Relaxed surfaces of N9Sc6Hf2Cu (R-3m)

Miller indices refer to the conventional cell with roughly a = 3.2 Å, c = 73.4 Å. A slab's termination, or an adsorbate's site, needn't be the most stable one. Unless it was free, the lattice is the bulk crystal's, which may come from another functional.

A (1 0 -1 19) slab (5 Cu, 10 Hf, 45 N and 30 Sc atoms), relaxed in r2SCAN with the first 36 atoms held:
90
Lattice="3.2117 0 0 -1.6059 29.7012 0 0 0 25.3007" pbc="T T F"
Cu 0 22.281 11.082
Hf 1.606 19.501 11.979
Sc 1.606 13.029 12.14
N 0 14.62 12.12
Sc 1.606 16.212 12.099
N 0 17.794 12.085
N 0 5.073 12.243
Sc 1.606 6.664 12.223
N 0 8.255 12.202
Sc 1.606 9.847 12.182
N 0 11.438 12.161
N 0 20.795 12.177
N 1.606 25.417 12.227
Sc 1.606 0.299 12.306
N 0 1.891 12.285
Sc 1.606 3.482 12.264
N 1.606 28.418 12.32
Hf 0 26.711 12.425
Cu 1.606 23.931 13.322
Hf 0 21.151 14.218
Sc 0 17.862 14.338
N 1.606 19.444 14.324
N 1.606 9.905 14.442
Sc 0 11.496 14.421
N 1.606 13.088 14.4
Sc 0 14.679 14.38
N 1.606 16.27 14.359
N 1.606 22.445 14.417
Sc 0 1.949 14.545
N 1.606 3.54 14.524
Sc 0 5.132 14.503
N 1.606 6.723 14.483
Sc 0 8.314 14.462
N 0 27.067 14.466
N 1.606 0.366 14.559
Hf 1.606 28.361 14.665
N 0 11.292 7.745
Sc 1.606 12.862 7.725
N 0 14.394 7.676
Hf 1.606 16.048 7.662
N 0 17.312 7.657
N 1.606 22.21 7.692
Sc 1.606 3.398 7.849
N 0 5.001 7.826
Sc 1.606 6.571 7.807
N 0 8.153 7.784
Sc 1.606 9.728 7.767
Sc 1.606 0.214 7.892
N 0 1.846 7.872
Hf 0 23.387 7.927
N 1.606 25.253 7.926
Sc 0 26.722 7.927
N 1.606 28.398 7.916
Cu 1.606 20.734 8.793
Hf 0 17.902 9.618
N 1.606 16.125 9.792
N 1.606 9.788 9.947
Sc 0 11.358 9.929
N 1.606 12.962 9.902
Sc 0 14.527 9.899
N 1.606 19.19 9.884
Sc 0 1.845 10.036
N 1.606 3.441 10.035
Sc 0 5.025 10.001
N 1.606 6.616 9.988
Sc 0 8.195 9.965
N 0 23.737 9.959
N 1.606 0.264 10.086
N 0 26.783 10.112
Sc 1.606 28.351 10.071
Hf 1.606 25.032 10.152
Cu 0 25.543 15.623
Hf 1.606 22.82 16.439
Sc 1.606 16.318 16.531
N 0 17.858 16.52
Sc 1.606 19.507 16.493
N 0 21.04 16.506
Sc 1.606 9.96 16.611
N 0 11.496 16.605
Sc 1.606 13.135 16.572
N 0 14.677 16.56
Hf 1.606 0.422 16.732
Sc 1.606 3.649 16.692
N 0 5.13 16.697
Sc 1.606 6.796 16.651
N 0 8.312 16.65
N 0 24.071 16.707
N 0 1.963 16.754
N 1.606 28.748 16.793
Cu 1.606 26.835 16.99

A (1 0 -1 19) slab (10 Cu, 20 Hf, 90 N and 60 Sc atoms), relaxed in r2SCAN:
180
Lattice="6.4234 0 0 -1.6059 29.7012 0 0 0 26.1971" pbc="T T F"
Cu -0.001 29.154 8.093
N -0.001 27.248 8.277
N 0 24.278 8.419
N 3.211 24.263 8.402
Hf 1.617 25.886 8.386
Hf 4.805 25.886 8.386
N 3.211 27.17 8.355
N 0 21.139 8.55
Sc 1.606 22.683 8.502
Sc 4.816 22.683 8.502
N -0.002 2.483 8.554
N 3.214 2.481 8.551
Sc 1.606 19.545 8.618
Sc 4.817 19.545 8.618
N 3.211 21.136 8.553
Sc 1.606 16.394 8.74
Sc 4.818 16.394 8.74
N 0 17.991 8.673
N 3.212 17.991 8.672
N 0 14.846 8.801
N 3.212 14.846 8.802
Hf 1.607 3.67 8.871
Hf 4.817 3.663 8.863
N 0.004 5.494 8.923
N 3.209 5.493 8.925
N 0 11.716 8.927
N 3.212 11.716 8.925
Sc 1.607 13.242 8.868
Sc 4.818 13.242 8.868
Sc 1.605 6.962 8.975
Sc 4.819 6.961 8.976
N 0 8.605 8.989
N 3.213 8.605 8.992
Sc 1.606 10.1 8.968
Sc 4.818 10.1 8.967
Cu 0.126 0.901 9.473
Cu 3.087 0.896 9.464
Hf 3.211 27.774 10.324
Hf 0 27.762 10.389
N 1.596 26.003 10.487
N 4.826 26.002 10.487
Sc -0.001 24.379 10.649
N 1.607 29.069 10.578
N 4.815 29.067 10.576
Sc 0 21.215 10.743
Sc 3.211 21.215 10.744
N 1.608 22.824 10.663
N 4.815 22.824 10.663
Sc 3.211 24.373 10.655
N 1.605 19.651 10.791
N 4.818 19.651 10.791
N 1.609 3.979 10.908
N 4.816 3.977 10.901
N 1.606 16.487 10.918
N 4.817 16.487 10.918
Sc 0 18.06 10.858
Sc 3.212 18.06 10.858
Sc 0 14.902 10.979
Sc 3.212 14.902 10.978
Sc 0 11.726 11.101
Sc 3.212 11.726 11.103
N 1.606 13.323 11.052
N 4.818 13.323 11.052
Hf 0 5.26 11.175
Hf 3.213 5.265 11.174
N 1.607 6.998 11.165
N 4.818 6.998 11.162
Sc 0 8.546 11.168
Sc 3.213 8.547 11.165
N 1.607 10.158 11.169
N 4.818 10.158 11.169
Cu 1.53 2.494 11.963
Cu 4.892 2.546 12.032
N -0.001 27.671 12.715
N 3.211 27.677 12.729
Hf 1.61 29.404 12.667
Hf 4.812 29.404 12.664
N 0 24.501 12.831
N 3.211 24.505 12.825
Sc 1.609 26.123 12.8
Sc 4.813 26.124 12.8
N 1.606 0.954 12.948
N 4.816 0.963 12.946
Sc 1.604 22.905 12.93
Sc 4.819 22.905 12.93
Sc 1.606 19.734 13.041
Sc 4.817 19.734 13.041
N 0 21.324 12.969
N 3.211 21.322 12.971
N 0 18.153 13.099
N 3.212 18.154 13.098
N 3.212 5.652 13.249
N 0 14.985 13.226
N 3.212 14.983 13.228
Sc 1.606 16.573 13.156
Sc 4.818 16.573 13.156
N 0.001 5.643 13.251
Sc 1.608 13.402 13.267
Sc 4.816 13.402 13.267
Sc 1.603 10.183 13.397
Sc 4.822 10.183 13.397
N 0.001 11.802 13.373
N 3.212 11.806 13.366
Hf 1.601 6.903 13.53
Hf 4.823 6.903 13.533
N 0 8.63 13.469
N 3.213 8.636 13.483
Cu -0.074 4.059 14.166
Cu 3.288 4.112 14.234
Hf 1.605 1.341 15.023
Hf 4.818 1.346 15.022
N 1.605 26.149 15.028
N 4.817 26.149 15.028
Sc -0.001 27.76 15.032
Sc 3.212 27.761 15.03
N 1.605 29.309 15.032
N 4.817 29.309 15.035
N 1.606 22.984 15.145
N 4.817 22.984 15.145
Sc 0 24.581 15.094
Sc 3.211 24.581 15.097
Sc 0 21.405 15.219
Sc 3.211 21.405 15.218
N 0.002 2.629 15.296
N 3.209 2.627 15.289
Sc 0 18.247 15.339
Sc 3.212 18.246 15.339
N 1.605 19.82 15.279
N 4.818 19.82 15.279
N 1.607 16.656 15.406
N 4.817 16.656 15.406
Sc 0 11.933 15.542
Sc 3.212 11.928 15.548
N 1.604 13.483 15.534
N 4.821 13.483 15.534
Sc 0 15.092 15.453
Sc 3.212 15.092 15.454
N 1.604 7.238 15.619
N 4.82 7.24 15.621
N 1.616 10.304 15.71
N 4.809 10.305 15.71
Hf 3.212 8.545 15.808
Hf 0.001 8.533 15.873
Cu 1.73 5.71 16.733
Cu 4.692 5.704 16.724
Sc 1.605 26.207 17.229
Sc 4.817 26.207 17.23
N -0.001 27.702 17.205
N 3.212 27.702 17.208
Sc 1.606 29.345 17.222
Sc 4.816 29.346 17.221
N 1.608 1.113 17.272
N 4.814 1.112 17.274
Hf 0 2.943 17.334
Hf 3.211 2.936 17.326
Sc 1.605 23.065 17.329
Sc 4.818 23.065 17.329
N 0 24.591 17.272
N 3.211 24.591 17.27
N 0 21.461 17.395
N 3.212 21.461 17.396
N 0 18.316 17.525
N 3.212 18.316 17.524
Sc 1.606 19.913 17.457
Sc 4.817 19.913 17.457
N 1.603 4.125 17.646
N 4.819 4.123 17.643
N 0 15.171 17.644
N 3.212 15.168 17.647
Sc 1.606 16.762 17.579
Sc 4.818 16.762 17.579
Sc 1.605 13.624 17.695
Sc 4.819 13.624 17.695
N 0.001 9.137 17.842
Hf 1.594 10.421 17.811
Hf 4.831 10.421 17.811
N 0.001 12.044 17.795
N 3.212 12.029 17.779
N 3.212 9.059 17.92
Cu 3.213 7.153 18.104
